Relaxed structures from a DFT study of Al on Pt's site at the intrinsic stacking fault on (111) in Pt (Fm-3m)

They can include metastable forms and reference structures, such as a clean host or a free molecule. Learned potentials proposed many of the starting structures, and made any amorphous part.

A guest at one site (AlPt131), relaxed in r2SCAN:
132
Lattice="8.3613 -4.8274 0 0 9.6548 0 0 0 25.1164" pbc="T T T"
Pt 5.576 -3.22 2.236
Pt 4.179 -0.804 2.241
Pt 6.97 -0.806 2.236
Pt 5.572 1.608 2.236
Pt 1.394 4.021 2.241
Pt 4.179 4.022 2.236
Pt 6.969 4.024 2.241
Pt 0 6.439 2.236
Pt 2.787 6.439 2.236
Pt 1.394 -0.802 2.251
Pt 0.002 1.608 2.251
Pt 2.785 1.608 2.251
Pt 6.972 -4.022 4.527
Pt 2.785 -1.606 4.527
Pt 5.571 -1.607 4.507
Pt 4.177 0.805 4.527
Pt 6.968 0.805 4.51
Pt 0.002 3.215 4.527
Pt 2.785 3.215 4.527
Pt 5.578 3.22 4.507
Pt 1.394 5.628 4.507
Pt 4.181 5.632 4.51
Pt 0.002 8.049 4.527
Pt 1.394 0.805 4.553
Pt 4.186 -2.415 6.786
Pt 6.97 -2.415 6.791
Pt 0 0 6.834
Pt 2.787 0 6.834
Pt 5.578 -0.004 6.786
Pt 1.394 2.413 6.834
Pt 4.178 2.412 6.791
Pt 6.962 2.412 6.786
Pt 0.002 4.833 6.786
Pt 2.786 4.833 6.786
Pt 5.57 4.823 6.786
Pt 1.394 7.244 6.791
Pt 1.394 -0.777 9.125
Pt 4.208 -0.821 9.061
Pt 6.992 -0.813 9.058
Pt 0.024 1.595 9.125
Pt 2.763 1.595 9.125
Pt 5.555 1.592 9.058
Pt 8.356 1.635 9.058
Pt 4.156 4.015 9.058
Pt 6.94 4.007 9.061
Pt 1.394 4.055 9.061
Pt 5.594 6.419 9.058
Pt 2.792 6.462 9.058
Pt 5.592 -1.619 11.349
Pt 6.968 0.805 11.343
Pt 5.557 3.208 11.349
Pt 4.181 5.632 11.343
Pt 1.394 5.652 11.349
Pt 7.011 -4.039 11.358
Pt 2.779 -1.563 11.358
Al 1.394 0.805 11.398
Pt 4.137 0.789 11.358
Pt 0.035 3.188 11.358
Pt 2.752 3.188 11.358
Pt 0.008 8.091 11.358
Pt 1.394 -0.801 13.632
Pt 0.003 1.607 13.632
Pt 2.784 1.607 13.632
Pt 4.197 -0.814 13.682
Pt 6.978 -0.804 13.675
Pt 5.569 1.6 13.675
Pt 8.356 1.618 13.675
Pt 1.394 4.042 13.682
Pt 4.171 4.023 13.675
Pt 6.952 4.013 13.682
Pt 2.792 6.445 13.675
Pt 5.579 6.428 13.675
Pt 1.394 0.805 15.949
Pt 6.973 -4.025 15.973
Pt 2.787 -1.604 15.973
Pt 5.579 -1.612 15.979
Pt 4.176 0.802 15.973
Pt 6.968 0.805 15.981
Pt 0.005 3.215 15.973
Pt 2.782 3.215 15.973
Pt 5.57 3.216 15.979
Pt 1.394 5.637 15.979
Pt 4.181 5.632 15.981
Pt 0 8.051 15.973
Pt 4.182 -2.414 18.249
Pt 6.969 -2.415 18.243
Pt 0.001 0.001 18.239
Pt 2.786 0.001 18.239
Pt 5.575 -0.001 18.249
Pt 1.394 2.413 18.239
Pt 4.179 2.413 18.243
Pt 6.966 2.413 18.249
Pt 0.001 4.829 18.249
Pt 2.787 4.829 18.249
Pt 5.573 4.826 18.249
Pt 1.394 7.243 18.243
Pt 5.576 -3.219 20.521
Pt 1.394 -0.803 20.517
Pt 4.181 -0.805 20.521
Pt 6.97 -0.806 20.521
Pt 0.001 1.608 20.517
Pt 2.786 1.608 20.517
Pt 5.572 1.608 20.521
Pt 1.394 4.023 20.521
Pt 4.179 4.021 20.521
Pt 6.968 4.023 20.521
Pt 0 6.439 20.521
Pt 2.787 6.439 20.521
Pt 6.969 -4.024 22.8
Pt 2.787 -1.607 22.8
Pt 5.575 -1.61 22.799
Pt 1.394 0.805 22.804
Pt 4.179 0.804 22.8
Pt 6.968 0.805 22.798
Pt 0.001 3.217 22.8
Pt 2.786 3.217 22.8
Pt 5.573 3.218 22.799
Pt 1.394 5.633 22.799
Pt 4.181 5.632 22.798
Pt 0 8.047 22.8
Pt 4.181 -2.414 25.076
Pt 6.969 -2.415 25.078
Pt 0 0 25.085
Pt 2.787 0 25.085
Pt 5.574 0 25.076
Pt 1.394 2.414 25.085
Pt 4.179 2.413 25.078
Pt 6.967 2.414 25.076
Pt 0 4.828 25.076
Pt 2.787 4.828 25.076
Pt 5.574 4.827 25.076
Pt 1.394 7.243 25.078

A guest at one site (AlPt131), relaxed in r2SCAN:
132
Lattice="8.3613 -4.8274 0 0 9.6548 0 0 0 25.1164" pbc="T T T"
Pt 5.574 -3.218 2.236
Pt 1.396 -0.802 2.248
Pt 4.178 -0.802 2.248
Pt 6.964 -0.802 2.231
Pt 0.003 1.61 2.248
Pt 5.571 1.61 2.248
Pt 1.394 4.019 2.248
Pt 4.18 4.019 2.248
Pt 6.972 4.025 2.231
Pt 0 6.437 2.236
Pt 2.787 6.432 2.231
Pt 2.787 1.609 2.27
Pt 2.787 -1.609 4.518
Pt 5.58 -1.611 4.516
Pt 6.973 0.801 4.516
Pt 0 3.218 4.518
Pt 5.574 3.218 4.518
Pt 8.355 3.216 4.516
Pt 1.395 5.638 4.516
Pt 4.18 5.638 4.516
Pt 6.963 5.628 4.516
Pt 1.393 0.804 4.554
Pt 4.181 0.804 4.554
Pt 2.787 3.219 4.554
Pt 4.186 -2.384 6.796
Pt 6.991 -2.433 6.796
Pt 2.787 0.033 6.845
Pt 5.6 -0.015 6.792
Pt 1.422 2.397 6.845
Pt 4.152 2.397 6.845
Pt 6.945 2.395 6.796
Pt 0.028 4.817 6.796
Pt 5.546 4.817 6.796
Pt 8.335 4.812 6.792
Pt 2.787 4.858 6.792
Pt 1.388 7.271 6.796
Pt 5.574 -3.218 9.045
Pt 0 6.437 9.045
Pt 1.411 -0.766 9.058
Pt 4.163 -0.766 9.058
Pt 6.976 -0.809 9.05
Pt 0.042 1.605 9.058
Al 2.787 1.609 9.108
Pt 5.532 1.605 9.058
Pt 1.418 3.988 9.058
Pt 4.156 3.988 9.058
Pt 6.96 4.018 9.05
Pt 2.787 6.446 9.05
Pt 6.979 -4.009 11.339
Pt 5.556 -1.606 11.339
Pt 1.403 0.81 11.317
Pt 4.171 0.81 11.317
Pt 6.956 0.819 11.339
Pt 2.787 3.208 11.317
Pt 1.387 5.615 11.339
Pt 4.187 5.615 11.339
Pt 0.018 8.049 11.339
Pt 8.343 -1.599 11.355
Pt 5.592 3.229 11.355
Pt 2.787 8.025 11.355
Pt 5.574 -3.218 13.672
Pt 1.394 -0.805 13.679
Pt 4.18 -0.805 13.679
Pt 6.966 -0.804 13.676
Pt 0 1.61 13.679
Pt 2.787 1.609 13.661
Pt 5.574 1.61 13.679
Pt 1.393 4.023 13.679
Pt 4.181 4.023 13.679
Pt 6.969 4.024 13.676
Pt 0 6.437 13.672
Pt 2.787 6.435 13.676
Pt 6.97 -4.021 15.977
Pt 5.572 -1.608 15.977
Pt 8.359 -1.608 15.983
Pt 1.396 0.806 15.976
Pt 4.178 0.806 15.976
Pt 6.965 0.806 15.977
Pt 2.787 3.215 15.976
Pt 5.577 3.22 15.983
Pt 1.393 5.629 15.977
Pt 4.181 5.629 15.977
Pt 0.003 8.047 15.977
Pt 2.787 8.043 15.983
Pt 4.181 -2.414 18.247
Pt 6.967 -2.414 18.247
Pt 0 0 18.249
Pt 2.787 0 18.248
Pt 5.574 0 18.249
Pt 1.394 2.413 18.248
Pt 4.18 2.413 18.248
Pt 6.968 2.414 18.247
Pt 0 4.828 18.247
Pt 2.787 4.828 18.249
Pt 5.574 4.828 18.247
Pt 1.393 7.241 18.247
Pt 5.574 -3.218 20.518
Pt 1.393 -0.803 20.523
Pt 4.181 -0.803 20.523
Pt 6.97 -0.806 20.521
Pt 0.001 1.608 20.523
Pt 2.787 1.609 20.526
Pt 5.573 1.608 20.523
Pt 1.395 4.023 20.523
Pt 4.179 4.023 20.523
Pt 6.966 4.022 20.521
Pt 0 6.437 20.518
Pt 2.787 6.439 20.521
Pt 2.787 -1.608 22.8
Pt 5.575 -1.609 22.799
Pt 1.393 0.805 22.808
Pt 4.181 0.805 22.808
Pt 6.968 0.804 22.799
Pt 0.001 3.218 22.8
Pt 2.787 3.218 22.808
Pt 5.573 3.218 22.8
Pt 8.36 3.218 22.799
Pt 1.394 5.633 22.799
Pt 4.18 5.633 22.799
Pt 6.967 5.631 22.799
Pt 4.181 -2.412 25.076
Pt 6.969 -2.415 25.076
Pt 0.001 0 25.081
Pt 2.787 0.002 25.088
Pt 5.574 0 25.081
Pt 1.395 2.413 25.088
Pt 4.179 2.413 25.088
Pt 6.967 2.412 25.076
Pt 0.002 4.827 25.076
Pt 2.787 4.827 25.081
Pt 5.572 4.827 25.076
Pt 1.393 7.243 25.076

A guest at one site (AlPt131), relaxed in r2SCAN:
132
Lattice="8.3613 -4.8274 0 0 9.6548 0 0 0 25.1164" pbc="T T T"
Pt 5.571 -3.216 2.241
Pt 4.184 -0.807 2.24
Pt 6.968 -0.8 2.24
Pt 2.79 1.611 2.241
Pt 5.57 1.607 2.24
Pt 1.393 4.027 2.24
Pt 4.177 4.02 2.24
Pt 0 6.433 2.241
Pt 2.791 6.434 2.24
Pt 1.394 -0.805 2.272
Pt 0 1.61 2.272
Pt 6.967 4.023 2.272
Pt 2.812 -1.623 4.518
Pt 5.599 -1.617 4.526
Pt 4.161 0.788 4.526
Pt 6.963 0.83 4.526
Pt 0 3.247 4.518
Pt 2.763 3.21 4.526
Pt 5.55 3.204 4.518
Pt 4.2 5.615 4.526
Pt 1.399 5.657 4.526
Pt 6.992 -4.037 4.565
Pt 1.369 0.79 4.565
Pt 0 8.074 4.565
Pt 6.989 -2.45 6.789
Pt 4.18 -2.413 6.79
Al 0 0 6.792
Pt 2.745 0 6.789
Pt 5.574 0 6.79
Pt 1.373 2.377 6.789
Pt 4.181 2.414 6.79
Pt 6.989 2.45 6.789
Pt 0 4.827 6.79
Pt 2.787 4.827 6.79
Pt 5.616 4.828 6.789
Pt 1.372 7.278 6.789
Pt 1.368 -0.79 9.008
Pt 4.161 -0.787 9.046
Pt 6.963 -0.83 9.046
Pt 0 1.58 9.008
Pt 5.599 1.618 9.046
Pt 1.399 3.997 9.046
Pt 4.2 4.04 9.046
Pt 6.993 4.038 9.008
Pt 2.762 6.445 9.046
Pt 5.55 -3.204 9.054
Pt 2.811 1.623 9.054
Pt 0 6.408 9.054
Pt 6.97 -4.024 11.32
Pt 1.391 0.803 11.32
Pt 0 8.048 11.32
Pt 2.806 -1.62 11.353
Pt 5.583 -1.609 11.355
Pt 4.176 0.797 11.355
Pt 6.963 0.812 11.355
Pt 0 3.24 11.353
Pt 2.778 3.218 11.355
Pt 5.556 3.208 11.353
Pt 1.398 5.64 11.355
Pt 4.185 5.624 11.355
Pt 5.578 -3.22 13.678
Pt 1.392 -0.804 13.665
Pt 4.182 -0.806 13.688
Pt 6.969 -0.803 13.688
Pt 0 1.608 13.665
Pt 2.783 1.607 13.678
Pt 5.572 1.609 13.688
Pt 1.393 4.025 13.688
Pt 4.179 4.021 13.688
Pt 6.969 4.024 13.665
Pt 0 6.441 13.678
Pt 2.789 6.436 13.688
Pt 6.969 -4.023 15.976
Pt 2.782 -1.606 15.981
Pt 5.572 -1.61 15.984
Pt 1.393 0.804 15.976
Pt 4.181 0.807 15.984
Pt 6.969 0.803 15.984
Pt 0 3.213 15.981
Pt 2.789 3.218 15.984
Pt 5.579 3.221 15.981
Pt 1.392 5.63 15.984
Pt 4.18 5.634 15.984
Pt 0 8.047 15.976
Pt 4.18 -2.413 18.25
Pt 0 0 18.249
Pt 4.181 2.414 18.25
Pt 0 4.827 18.25
Pt 6.969 -2.415 18.25
Pt 2.785 0 18.25
Pt 5.574 0 18.25
Pt 1.393 2.412 18.25
Pt 6.969 2.415 18.25
Pt 2.787 4.827 18.25
Pt 5.576 4.827 18.25
Pt 1.393 7.243 18.25
Pt 5.575 -3.219 20.523
Pt 1.393 -0.804 20.529
Pt 4.181 -0.805 20.523
Pt 6.968 -0.804 20.523
Pt 0 1.609 20.529
Pt 2.786 1.609 20.523
Pt 5.574 1.609 20.523
Pt 1.393 4.023 20.523
Pt 4.181 4.022 20.523
Pt 6.968 4.023 20.529
Pt 0 6.437 20.523
Pt 2.788 6.437 20.523
Pt 6.969 -4.023 22.81
Pt 2.787 -1.609 22.804
Pt 5.576 -1.609 22.8
Pt 1.392 0.804 22.81
Pt 4.18 0.803 22.8
Pt 6.967 0.806 22.8
Pt 0 3.218 22.804
Pt 2.786 3.218 22.8
Pt 5.575 3.219 22.804
Pt 1.394 5.633 22.8
Pt 4.182 5.631 22.8
Pt 0 8.047 22.81
Pt 4.176 -2.411 25.071
Pt 6.968 -2.417 25.086
Pt 0 0 25.105
Pt 2.784 0.001 25.086
Pt 5.574 0 25.078
Pt 1.393 2.41 25.086
Pt 4.185 2.416 25.071
Pt 6.97 2.416 25.086
Pt 0 4.823 25.071
Pt 2.787 4.827 25.078
Pt 5.578 4.828 25.086
Pt 1.391 7.243 25.086

A guest at one site (AlPt131), relaxed in r2SCAN:
132
Lattice="8.3613 -4.8274 0 0 9.6548 0 0 0 25.1164" pbc="T T T"
Pt 2.787 0.028 0.011
Pt 1.417 2.4 0.011
Pt 4.157 2.4 0.011
Pt 5.574 -3.218 2.239
Pt 1.414 -0.768 2.238
Pt 4.16 -0.768 2.238
Pt 6.968 -0.804 2.238
Pt 0.042 1.609 2.238
Al 2.787 1.609 2.238
Pt 5.532 1.609 2.238
Pt 1.414 3.987 2.238
Pt 4.16 3.987 2.238
Pt 6.968 4.023 2.238
Pt 0 6.437 2.239
Pt 2.787 6.436 2.238
Pt 6.987 -4.005 4.506
Pt 5.549 -1.601 4.506
Pt 8.336 -1.595 4.514
Pt 1.418 0.819 4.466
Pt 4.156 0.819 4.466
Pt 6.948 0.822 4.506
Pt 2.787 3.19 4.466
Pt 5.599 3.233 4.514
Pt 1.388 5.606 4.506
Pt 4.186 5.606 4.506
Pt 2.787 8.017 4.514
Pt 0.025 8.054 4.506
Pt 6.963 -2.41 6.788
Pt 2.787 0 6.756
Pt 5.575 -0.001 6.786
Pt 8.356 0.002 6.788
Pt 1.393 2.414 6.756
Pt 4.181 2.414 6.756
Pt 6.972 2.417 6.788
Pt 2.787 4.828 6.786
Pt 5.579 4.83 6.788
Pt 8.36 4.827 6.786
Pt 1.394 7.236 6.788
Pt 4.18 7.236 6.788
Pt 1.394 -0.801 9.048
Pt 4.18 -0.801 9.048
Pt 0.004 1.608 9.048
Pt 2.787 1.609 9.032
Pt 5.571 1.608 9.048
Pt 1.397 4.02 9.048
Pt 4.178 4.02 9.048
Pt 5.574 -3.218 9.056
Pt 6.973 -0.807 9.062
Pt 6.963 4.02 9.062
Pt 0 6.437 9.056
Pt 2.787 6.442 9.062
Pt 1.393 0.804 11.348
Pt 4.181 0.804 11.348
Pt 2.787 3.218 11.348
Pt 2.787 -1.607 11.353
Pt 5.576 -1.609 11.355
Pt 6.969 0.803 11.355
Pt 0.002 3.217 11.353
Pt 5.572 3.217 11.353
Pt 8.36 3.218 11.355
Pt 1.394 5.633 11.355
Pt 4.18 5.633 11.355
Pt 6.967 5.631 11.355
Pt 5.574 -3.218 13.685
Pt 1.395 -0.804 13.684
Pt 4.179 -0.804 13.684
Pt 6.966 -0.804 13.685
Pt 0.001 1.61 13.684
Pt 2.787 1.609 13.684
Pt 5.573 1.61 13.684
Pt 1.393 4.021 13.684
Pt 4.181 4.021 13.684
Pt 6.969 4.024 13.685
Pt 0 6.437 13.685
Pt 2.787 6.435 13.685
Pt 6.969 -4.022 15.984
Pt 2.787 -1.61 15.985
Pt 5.573 -1.608 15.984
Pt 1.395 0.805 15.99
Pt 4.179 0.805 15.99
Pt 6.966 0.805 15.984
Pt -0.001 3.219 15.985
Pt 2.787 3.217 15.99
Pt 5.575 3.219 15.985
Pt 1.394 5.63 15.984
Pt 4.181 5.63 15.984
Pt 0.001 8.046 15.984
Pt 4.181 -2.412 18.25
Pt 6.969 -2.415 18.25
Pt 0.001 0 18.254
Pt 2.787 0.001 18.26
Pt 5.574 0 18.254
Pt 1.395 2.413 18.26
Pt 4.179 2.413 18.26
Pt 6.967 2.413 18.25
Pt 0.001 4.827 18.25
Pt 2.787 4.827 18.254
Pt 5.573 4.827 18.25
Pt 1.393 7.242 18.25
Pt 5.574 -3.218 20.524
Pt 1.396 -0.802 20.532
Pt 4.178 -0.802 20.532
Pt 6.964 -0.802 20.517
Pt 0.003 1.61 20.532
Pt 5.571 1.61 20.532
Pt 1.394 4.019 20.532
Pt 4.18 4.019 20.532
Pt 6.972 4.025 20.517
Pt 0 6.437 20.524
Pt 2.787 6.432 20.517
Pt 2.787 1.609 20.55
Pt 5.578 -1.611 22.802
Pt 8.359 -1.608 22.803
Pt 1.393 0.804 22.834
Pt 4.181 0.804 22.834
Pt 6.972 0.802 22.802
Pt 2.787 3.219 22.834
Pt 5.576 3.219 22.803
Pt 8.357 3.216 22.802
Pt 1.394 5.637 22.802
Pt 4.18 5.637 22.802
Pt 6.964 5.629 22.802
Pt 2.787 8.044 22.803
Pt 4.186 -2.388 25.087
Pt 6.987 -2.431 25.087
Pt 5.599 -0.014 25.08
Pt 6.949 2.396 25.087
Pt 0.025 4.82 25.087
Pt 5.55 4.82 25.087
Pt 8.337 4.813 25.08
Pt 2.787 4.856 25.08
Pt 1.388 7.266 25.087

A guest at one site (AlPt131), relaxed in r2SCAN:
132
Lattice="8.3613 -4.8274 0 0 9.6548 0 0 0 25.1164" pbc="T T T"
Pt 5.551 -3.205 2.236
Pt 1.37 -0.791 2.19
Pt 4.162 -0.788 2.229
Pt 6.963 -0.829 2.229
Pt 0 1.581 2.19
Pt 2.811 1.623 2.236
Pt 5.598 1.617 2.229
Pt 1.399 3.998 2.229
Pt 4.2 4.04 2.229
Pt 6.992 4.037 2.19
Pt 0 6.409 2.236
Pt 2.763 6.445 2.229
Pt 6.967 -4.022 4.484
Pt 2.789 -1.61 4.514
Pt 5.57 -1.607 4.515
Pt 1.394 0.805 4.484
Pt 4.185 0.808 4.515
Pt 6.968 0.8 4.515
Pt 0 3.22 4.514
Pt 2.792 3.22 4.515
Pt 5.573 3.217 4.514
Pt 1.393 5.627 4.515
Pt 4.177 5.635 4.515
Pt 0 8.045 4.484
Pt 4.185 -2.416 6.795
Pt 6.971 -2.416 6.781
Pt 0 0 6.763
Pt 2.784 -0.001 6.781
Pt 5.574 0 6.789
Pt 1.391 2.412 6.781
Pt 4.176 2.411 6.795
Pt 6.968 2.417 6.781
Pt 0 4.833 6.795
Pt 2.787 4.827 6.789
Pt 5.577 4.826 6.781
Pt 1.393 7.245 6.781
Pt 1.392 -0.804 9.048
Pt 0 1.608 9.048
Pt 6.969 4.023 9.048
Pt 5.576 -3.22 9.053
Pt 4.18 -0.804 9.056
Pt 6.968 -0.805 9.056
Pt 2.785 1.608 9.053
Pt 5.575 1.61 9.056
Pt 1.394 4.022 9.056
Pt 4.181 4.023 9.056
Pt 0 6.439 9.053
Pt 2.786 6.437 9.056
Pt 6.969 -4.023 11.351
Pt 2.788 -1.61 11.356
Pt 5.575 -1.609 11.354
Pt 1.393 0.804 11.351
Pt 4.18 0.804 11.354
Pt 6.967 0.806 11.354
Pt 0 3.22 11.356
Pt 2.786 3.218 11.354
Pt 5.573 3.218 11.356
Pt 1.394 5.633 11.354
Pt 4.181 5.631 11.354
Pt 0 8.047 11.351
Pt 5.573 -3.218 13.684
Pt 1.393 -0.804 13.689
Pt 4.18 -0.804 13.685
Pt 6.967 -0.806 13.685
Pt 0 1.608 13.689
Pt 2.788 1.61 13.684
Pt 5.575 1.609 13.685
Pt 1.394 4.022 13.685
Pt 4.181 4.024 13.685
Pt 6.969 4.023 13.689
Pt 0 6.435 13.684
Pt 2.786 6.437 13.685
Pt 6.969 -4.023 15.992
Pt 2.785 -1.608 15.987
Pt 5.575 -1.61 15.984
Pt 1.392 0.804 15.992
Pt 4.18 0.804 15.984
Pt 6.968 0.805 15.984
Pt 0 3.216 15.987
Pt 2.786 3.218 15.984
Pt 5.576 3.22 15.987
Pt 1.394 5.633 15.984
Pt 4.181 5.631 15.984
Pt 0 8.047 15.992
Pt 4.176 -2.411 18.245
Pt 4.185 2.416 18.245
Pt 0 4.822 18.245
Pt 6.968 -2.417 18.259
Pt 0 0 18.277
Pt 2.784 0.001 18.259
Pt 5.574 0 18.251
Pt 1.393 2.41 18.259
Pt 6.971 2.416 18.259
Pt 2.787 4.827 18.251
Pt 5.577 4.829 18.259
Pt 1.391 7.243 18.259
Pt 5.573 -3.217 20.526
Pt 4.185 -0.808 20.525
Pt 6.968 -0.8 20.525
Pt 2.789 1.61 20.526
Pt 5.57 1.607 20.525
Pt 1.393 4.028 20.525
Pt 4.177 4.02 20.525
Pt 0 6.435 20.526
Pt 2.792 6.435 20.525
Pt 1.394 -0.805 20.556
Pt 0 1.61 20.556
Pt 6.967 4.022 20.556
Pt 6.992 -4.037 22.85
Pt 2.811 -1.623 22.803
Pt 5.598 -1.617 22.811
Pt 1.37 0.791 22.85
Pt 4.162 0.788 22.811
Pt 6.963 0.829 22.811
Pt 0 3.246 22.803
Pt 2.763 3.21 22.811
Pt 5.551 3.205 22.803
Pt 4.2 5.615 22.811
Pt 1.399 5.657 22.811
Pt 0 8.073 22.85
Pt 6.989 -2.45 25.078
Pt 4.181 -2.414 25.078
Al 0 0 25.078
Pt 2.745 0 25.078
Pt 5.574 0 25.078
Pt 1.373 2.377 25.078
Pt 4.181 2.414 25.078
Pt 6.989 2.45 25.078
Pt 0 4.827 25.078
Pt 2.787 4.827 25.078
Pt 5.616 4.827 25.078
Pt 1.373 7.278 25.078
